Relaxed structures: I41/amd Sn(110) on Im-3m Fe(110)

5 cells of Sn(110) on 11 of Fe(110), with [1-1-3] along [3-3-1]; the film is strained by −0.6% and −3.0% in the plane and +1.6% along its normal. The learned potential PET-MAD placed the film on the substrate, for up to three pairs of terminations. DFT then relaxed up to 6 Å on each side of the interface, with the rest of the substrate held and the rest of the film rigid, and the same atoms of each slab alone.

The strained slab of I41/amd Sn(110) alone (Sn30), relaxed in r2SCAN+rVV10:
30
Lattice="-5.7691 2.3311 0 -4.1208 -9.3243 0 0 0 24" pbc="T T F"
Sn -5.235 -8.234 6.716
Sn -6.719 -5.437 6.717
Sn -2.435 -4.971 6.717
Sn -3.918 -2.174 6.717
Sn -5.401 0.624 6.717
Sn -7.569 -7.743 8.723
Sn -3.284 -7.277 8.724
Sn -4.768 -4.479 8.724
Sn -6.252 -1.682 8.722
Sn -1.965 -1.216 8.722
Sn -5.867 -6.539 10.929
Sn -7.35 -3.742 10.928
Sn -3.065 -3.276 10.928
Sn -4.549 -0.479 10.928
Sn -0.263 -0.013 10.928
Sn -8.077 -6.396 13.02
Sn -3.792 -5.93 13.02
Sn -5.275 -3.133 13.02
Sn -6.759 -0.336 13.02
Sn -2.473 0.131 13.02
Sn -5.185 -7.564 15.172
Sn -6.668 -4.767 15.172
Sn -2.383 -4.301 15.172
Sn -3.866 -1.504 15.172
Sn -5.35 1.294 15.172
Sn -7.33 -7.786 17.21
Sn -8.813 -4.988 17.21
Sn -4.528 -4.522 17.21
Sn -6.011 -1.725 17.21
Sn -1.726 -1.259 17.21
